Relaxed crystal structures

KNaThF6 (P-3), relaxed in PBE:
{"group": "P-3", "cell": {"a": 6.387, "c": 8.006}, "sites": [["K", "2d", "1/3", "2/3", 0.1089], ["Na", "2c", 0, 0, 0.2696], ["Th", "2d", "1/3", "2/3", 0.6206], ["F", "6g", 0.0759, 0.3891, 0.4038], ["F", "6g", 0.1072, 0.3838, 0.8192]]}

KH4F5 (I-42m), relaxed in PBE:
{"group": "I-42m", "cell": {"a": 6.295, "c": 7.245}, "sites": [["K", "2a", 0, 0, 0], ["H", "8i", 0.1415, 0.1415, 0.3897], ["F", "2b", 0, 0, 0.5], ["F", "8i", 0.2302, 0.2302, 0.3106]]}

KLiSiF6 (F-43m), relaxed in PBE:
{"group": "F-43m", "cell": {"a": 7.767}, "sites": [["Si", "4a", 0, 0, 0], ["Li", "4b", 0.5, 0.5, 0.5], ["K", "4c", 0.25, 0.25, 0.25], ["F", "24f", 0.2217, 0, 0]]}

K2LiAlF6 (P63mc), relaxed in PBE:
{"group": "P6_3mc", "cell": {"a": 5.706, "c": 9.389}, "sites": [["Al", "2b", "1/3", "2/3", 0.25], ["Li", "2b", "1/3", "2/3", 0.5334], ["K", "2b", "1/3", "2/3", 0.8796], ["K", "2a", 0, 0, 0.6058], ["F", "6c", 0.1858, 0.8142, 0.3676], ["F", "6c", 0.4867, 0.5133, 0.1376]]}

KH2F2(BF4) (C2), relaxed in PBE:
{"group": "I2", "cell": {"a": 8.143, "b": 4.738, "c": 7.957, "beta": 95.77}, "sites": [["K", "2a", 0, 0, 0], ["B", "2b", 0.5, 0.2827, 0], ["F", "4c", 0.366, 0.0987, 0.0369], ["F", "4c", 0.5493, 0.4429, 0.1422], ["F", "4c", 0.1111, 0.4931, 0.1565], ["H", "4c", 0.1182, 0.5236, 0.2776]]}
